Relaxed structures: Pnma TiSi(001) on R-3m Ge4As2Te7(0001)

2 cells of TiSi(001) on 3 of Ge4As2Te7(0001), with [1-10] along [10-10]; the film is strained by −1.1% and −4.4% in the plane and +1.2% along its normal. The learned potential PET-MAD placed the film on the substrate, for up to three pairs of terminations. DFT then relaxed up to 6 Å on each side of the interface, with the rest of the substrate held and the rest of the film rigid, and the same atoms of each slab alone.

The interface (6 As, 12 Ge, 20 Si, 21 Te and 20 Ti atoms), relaxed in r2SCAN+rVV10:
79
Lattice="0 7.1746 0 -6.2134 -3.5873 0 0 0 48" pbc="T T F"
Te -6.212 -3.586 6.872
Te -4.141 0.001 6.872
Te -2.07 3.588 6.872
As -6.213 -1.195 8.409
As -2.07 -1.196 8.409
As -4.141 2.392 8.409
Te -4.138 -2.39 10.245
Te -6.209 1.198 10.245
Te -2.067 1.198 10.245
Ge -4.142 0 11.909
Ge 0 0 11.909
Ge -2.071 3.587 11.909
Te -2.071 -1.196 13.705
Te -4.142 2.392 13.705
Te 0 2.392 13.705
Ge -4.142 -2.392 15.418
Ge -2.071 1.196 15.418
Ge 0 4.783 15.418
Te -4.142 0 17.178
Te 0 0 17.178
Te -2.071 3.587 17.178
Ge -2.071 -1.196 18.939
Ge -4.142 2.392 18.939
Ge 0 2.392 18.939
Te -4.142 -2.392 20.652
Te -2.071 1.196 20.652
Te 0 4.783 20.652
Ge -4.142 0 22.447
Ge 0 0 22.447
Ge -2.071 3.587 22.447
Te -6.198 -1.17 24.142
Te -4.124 2.405 24.108
Te -2.069 5.949 24.092
As -0.159 4.666 25.815
As -2.144 1.202 25.931
As -4.432 -2.417 26.102
Te -4.161 0.025 27.379
Te -2.01 3.498 27.523
Te -0.121 0.233 27.795
Ti -1.065 2.164 29.88
Si -3.492 2.755 29.997
Si -0.391 4.543 30.016
Ti -4.218 0.41 30.057
Si -4.992 -1.787 30.968
Si -1.915 0.001 30.975
Ti -5.671 2.941 31.167
Ti -2.556 4.727 31.24
Si -3.731 -0.408 32.515
Ti -6.167 0.226 32.496
Si -0.625 1.39 32.456
Ti -3.058 2.023 32.489
Si -5.292 2.299 33.626
Si -2.186 4.092 33.65
Ti -4.627 -2.452 33.679
Ti -1.509 -0.65 33.679
Ti -4.124 0.27 34.969
Ti -1.015 2.059 34.958
Si -3.453 2.698 35.067
Si -0.347 4.492 35.067
Si -5.007 -1.785 36.153
Si -1.9 0.009 36.153
Ti -5.683 2.977 36.225
Ti -2.576 4.771 36.225
Ti -6.169 0.228 37.512
Ti -3.062 2.021 37.512
Si -3.739 -0.394 37.561
Si -0.632 1.4 37.561
Ti -4.616 -2.466 38.718
Ti -1.509 -0.672 38.718
Si -5.286 2.285 38.676
Si -2.179 4.079 38.676
Ti -4.12 0.266 39.981
Ti -1.014 2.06 39.981
Si -3.44 2.678 40.237
Si -0.334 4.471 40.237
Ti -5.771 3.127 41.107
Ti -2.664 4.92 41.107
Si -5.053 -1.705 41.206
Si -1.946 0.089 41.206

The strained slab of Pnma TiSi(001) alone (20 Si and 20 Ti atoms), relaxed in r2SCAN+rVV10:
40
Lattice="0 7.1746 0 -6.2134 -3.5873 0 0 0 25.6" pbc="T T F"
Si -3.503 2.8 7.134
Si -0.396 4.593 7.134
Ti -4.22 0.456 7.247
Ti -1.113 2.249 7.247
Si -5.001 -1.777 8.128
Si -1.895 0.017 8.128
Ti -5.658 2.945 8.422
Ti -2.551 4.738 8.422
Si -3.729 -0.389 9.684
Ti -6.168 0.25 9.659
Si -0.622 1.405 9.684
Ti -3.061 2.044 9.659
Si -5.285 2.308 10.84
Si -2.178 4.101 10.84
Ti -4.616 -2.436 10.863
Ti -1.509 -0.643 10.862
Ti -4.116 0.278 12.159
Ti -1.009 2.071 12.159
Si -3.445 2.706 12.258
Si -0.339 4.5 12.258
Si -4.999 -1.777 13.343
Si -1.892 0.017 13.343
Ti -5.675 2.985 13.416
Ti -2.568 4.779 13.416
Ti -6.161 0.236 14.703
Ti -3.054 2.029 14.703
Si -3.731 -0.386 14.751
Si -0.624 1.408 14.751
Ti -4.608 -2.458 15.908
Ti -1.501 -0.664 15.908
Si -5.277 2.293 15.866
Si -2.171 4.087 15.866
Ti -4.112 0.275 17.171
Ti -1.006 2.068 17.171
Si -3.432 2.686 17.428
Si -0.326 4.479 17.428
Ti -5.763 3.135 18.297
Ti -2.656 4.928 18.297
Si -5.045 -1.697 18.396
Si -1.938 0.097 18.396
